Relaxed structures: P6/mmm BaAg5(0001) on P312 SrGeTeO6(0001)

3 cells of BaAg5(0001) on 4 of SrGeTeO6(0001), with [01-10] along [11-20]; the film is strained by +0.4% and +0.4% in the plane and −0.3% along its normal. The learned potential PET-MAD placed the film on the substrate, for up to three pairs of terminations. DFT then relaxed up to 6 Å on each side of the interface, with the rest of the substrate held and the rest of the film rigid, and the same atoms of each slab alone.

The interface (45 Ag, 9 Ba, 16 Ge, 96 O, 16 Sr and 16 Te atoms), relaxed in r2SCAN+rVV10:
198
Lattice="-10.1345 0 0 5.0672 -8.7767 0 0 0 48" pbc="T T F"
Sr -7.543 -4.412 7.132
Sr -10.077 -0.023 7.132
O -4.137 -7.067 8.33
O 1.003 -7.052 8.3
O -6.584 -6.139 8.287
O -1.534 -6.019 8.34
O -4.594 -4.415 8.257
O -6.67 -2.678 8.33
O -1.53 -2.663 8.3
O -9.118 -1.751 8.287
O -4.068 -1.63 8.34
O -7.127 -0.027 8.257
O 0.648 -4.414 8.361
O -1.886 -0.025 8.361
Te -2.498 -7.294 9.371
Te 2.508 -7.335 9.444
Ge -0.008 -5.891 9.384
Ge -5.048 -5.812 9.423
Te -5.031 -2.906 9.371
Te -0.026 -2.947 9.444
Ge -2.541 -1.503 9.384
Ge -7.582 -1.424 9.423
O -3.168 -8.772 10.474
O -6.009 -7.082 10.481
O -0.917 -7.146 10.486
O -3.498 -6.027 10.467
O 1.558 -6.034 10.506
O -5.701 -4.383 10.474
O -0.601 -4.44 10.502
O -3.451 -2.758 10.486
O -8.542 -2.694 10.481
O -6.032 -1.639 10.467
O -0.976 -1.645 10.506
O -3.134 -0.051 10.502
Sr -5.065 -8.768 12.122
Sr -7.599 -4.38 12.122
Sr -2.533 -4.398 12.12
Sr -5.067 -0.01 12.12
O -4.114 -7.1 13.744
O 0.953 -7.1 13.744
O -6.625 -6.052 13.744
O -1.558 -6.052 13.744
O -4.462 -4.401 13.744
O 0.605 -4.401 13.744
O -6.648 -2.712 13.744
O -1.58 -2.712 13.744
O -9.159 -1.664 13.744
O -4.092 -1.664 13.744
O -6.996 -0.013 13.744
O -1.929 -0.013 13.744
Te -2.534 -7.314 14.819
Te 2.534 -7.314 14.819
Ge -5.067 -5.851 14.819
Ge 0 -5.851 14.819
Te -5.067 -2.926 14.819
Te 0 -2.926 14.819
Ge -7.601 -1.463 14.819
Ge -2.534 -1.463 14.819
O -6.02 -7.1 15.894
O -0.953 -7.1 15.894
O -3.509 -6.052 15.894
O 1.558 -6.052 15.894
O -5.672 -4.401 15.894
O -0.605 -4.401 15.894
O -8.554 -2.712 15.894
O -3.487 -2.712 15.894
O -6.043 -1.664 15.894
O -0.976 -1.664 15.894
O -8.206 -0.013 15.894
O -3.139 -0.013 15.894
Sr -2.534 -4.388 17.518
Sr 2.534 -4.388 17.518
Sr -5.067 0 17.518
Sr 0 0 17.518
O -4.114 -7.1 19.141
O 0.953 -7.1 19.141
O -6.625 -6.052 19.141
O -1.558 -6.052 19.141
O -4.462 -4.401 19.141
O 0.605 -4.401 19.141
O -6.648 -2.712 19.141
O -1.58 -2.712 19.141
O -9.159 -1.664 19.141
O -4.092 -1.664 19.141
O -6.996 -0.013 19.141
O -1.929 -0.013 19.141
Te -2.534 -7.314 20.216
Te 2.534 -7.314 20.216
Ge -5.067 -5.851 20.216
Ge 0 -5.851 20.216
Te -5.067 -2.926 20.216
Te 0 -2.926 20.216
Ge -7.601 -1.463 20.216
Ge -2.534 -1.463 20.216
O -6.02 -7.1 21.291
O -0.953 -7.1 21.291
O -3.509 -6.052 21.291
O 1.558 -6.052 21.291
O -5.672 -4.401 21.291
O -0.605 -4.401 21.291
O -8.554 -2.712 21.291
O -3.487 -2.712 21.291
O -6.043 -1.664 21.291
O -0.976 -1.664 21.291
O -8.206 -0.013 21.291
O -3.139 -0.013 21.291
Sr 0.006 -8.774 22.918
Sr 5.049 -8.759 22.922
Sr -2.517 -4.39 22.913
Sr 2.542 -4.426 22.911
O 0.997 -7.115 24.544
O -6.603 -6.074 24.543
O -1.523 -6.065 24.522
O -4.458 -4.454 24.51
O 0.627 -4.374 24.515
O -6.692 -2.721 24.492
O -4.099 -1.693 24.516
O -4.108 -7.123 24.564
O -1.581 -2.729 24.563
O -9.187 -1.595 24.575
O -6.978 -0.031 24.552
O -1.915 -0.042 24.582
Te -5.11 -2.986 25.548
Te -2.52 -7.316 25.611
Ge 0.073 -5.849 25.571
Te 0.024 -2.909 25.639
Ge -7.626 -1.467 25.629
Ge -2.541 -1.476 25.615
Te 2.581 -7.315 25.676
Ge -5.08 -5.887 25.659
O -6.075 -1.739 26.636
O -5.97 -7.143 26.713
O -0.936 -7.034 26.687
O 1.558 -6.076 26.725
O -3.473 -6.014 26.678
O -5.65 -4.423 26.695
O -0.523 -4.443 26.658
O -8.542 -2.701 26.705
O -3.562 -2.674 26.68
O -3.167 -0.04 26.697
O -1.063 -1.79 26.788
O -8.076 -0.001 26.775
Sr -2.406 -4.278 27.939
Sr -5.206 -0.083 27.935
Ag -3.398 -8.725 29.338
Ag 1.51 -5.593 29.305
Ag -6.029 -4.085 29.318
Ag -8.537 -2.758 29.29
Ag -0.872 -1.386 29.328
Ag -4.131 -6.114 29.611
Ag 2.263 -8.259 29.657
Ag -1.181 -6.694 29.767
Ag -3.753 -2.305 29.783
Ag -7.724 -4.154 31.615
Ag -9.427 -1.217 31.645
Ag 0.768 -7.048 31.683
Ag -4.378 -4.211 31.665
Ag -2.816 -7.176 31.802
Ba -0.943 -4.129 31.793
Ba -6.066 -1.211 31.806
Ag -2.462 -1.17 31.807
Ba -6.06 -7.046 32.018
Ag -3.5 -8.599 34.045
Ag 1.539 -8.551 34.013
Ag -0.962 -7.089 33.966
Ag -3.494 -5.604 34.016
Ag 1.555 -5.595 33.987
Ag -6.045 -4.116 33.991
Ag -8.538 -2.707 33.962
Ag -3.505 -2.706 33.961
Ag -0.918 -1.279 34.053
Ba -6.029 -7.099 36.289
Ag -2.65 -7.099 36.289
Ag 0.728 -7.099 36.289
Ag -7.718 -4.174 36.289
Ag -4.339 -4.174 36.289
Ba -0.961 -4.174 36.289
Ag -9.407 -1.248 36.289
Ba -6.029 -1.248 36.289
Ag -2.65 -1.248 36.289
Ag -3.492 -8.563 38.554
Ag 1.572 -8.559 38.552
Ag -0.959 -7.093 38.554
Ag -3.495 -5.634 38.552
Ag 1.575 -5.638 38.554
Ag -6.026 -4.167 38.554
Ag -8.562 -2.708 38.552
Ag -3.492 -2.712 38.554
Ag -0.959 -1.242 38.554
Ag -2.654 -7.087 40.81
Ag 0.725 -7.096 40.826
Ag -7.721 -4.161 40.81
Ag -4.342 -4.17 40.826
Ag -9.41 -1.245 40.826
Ag -2.654 -1.236 40.81
Ba -6.029 -7.092 40.954
Ba -0.962 -4.166 40.954
Ba -6.029 -1.241 40.954

The strained slab of P6/mmm BaAg5(0001) alone (45 Ag and 9 Ba atoms), relaxed in r2SCAN+rVV10:
54
Lattice="-10.1345 0 0 5.0672 -8.7767 0 0 0 25.6" pbc="T T F"
Ag -3.463 -8.603 7.104
Ag 1.605 -8.603 7.102
Ag -0.929 -7.14 7.102
Ag -3.462 -5.678 7.102
Ag 1.605 -5.677 7.104
Ag -5.996 -4.215 7.102
Ag -8.53 -2.752 7.102
Ag -3.463 -2.752 7.104
Ag -0.929 -1.289 7.102
Ba -5.996 -7.14 9.112
Ba -0.929 -4.215 9.112
Ba -5.996 -1.289 9.112
Ag -2.619 -7.142 9.335
Ag 0.761 -7.139 9.335
Ag -7.686 -4.217 9.335
Ag -4.306 -4.214 9.335
Ag -9.373 -1.288 9.335
Ag -2.619 -1.291 9.335
Ag -3.461 -8.604 11.564
Ag 1.606 -8.604 11.566
Ag -0.927 -7.141 11.566
Ag -3.461 -5.678 11.566
Ag 1.606 -5.678 11.564
Ag -5.994 -4.215 11.566
Ag -8.528 -2.753 11.566
Ag -3.461 -2.753 11.564
Ag -0.927 -1.289 11.566
Ba -5.993 -7.142 13.836
Ag -2.615 -7.142 13.836
Ag 0.764 -7.142 13.836
Ag -7.682 -4.217 13.836
Ag -4.304 -4.217 13.836
Ba -0.925 -4.217 13.836
Ag -9.371 -1.291 13.836
Ba -5.993 -1.291 13.836
Ag -2.615 -1.291 13.836
Ag -3.456 -8.607 16.101
Ag 1.608 -8.602 16.1
Ag -0.923 -7.136 16.102
Ag -3.459 -5.677 16.1
Ag 1.611 -5.681 16.101
Ag -5.99 -4.21 16.102
Ag -8.527 -2.751 16.1
Ag -3.456 -2.755 16.101
Ag -0.923 -1.284 16.102
Ag -2.618 -7.13 18.358
Ag 0.761 -7.139 18.374
Ag -7.685 -4.204 18.358
Ag -4.307 -4.213 18.374
Ag -9.374 -1.288 18.374
Ag -2.618 -1.279 18.358
Ba -5.994 -7.135 18.502
Ba -0.926 -4.209 18.502
Ba -5.994 -1.284 18.502
